Relaxed surfaces of La4Ru2Cl (R-3m)

Miller indices refer to the conventional cell with roughly a = 4.2 Å, c = 42.5 Å. A slab's termination, or an adsorbate's site, needn't be the most stable one. Unless it was free, the lattice is the bulk crystal's, which may come from another functional.

A (0001) slab (1 Cl, 4 La and 2 Ru atoms), relaxed in r2SCAN+rVV10:
7
Lattice="4.1253 0 0 -2.0627 3.5726 0 0 0 26.093" pbc="T T F"
La 0 0 7.822
Ru 0 2.382 9.22
La 2.063 1.191 10.833
Cl 0 0 13.046
La 0 2.382 15.26
Ru 2.063 1.191 16.873
La 0 0 18.271
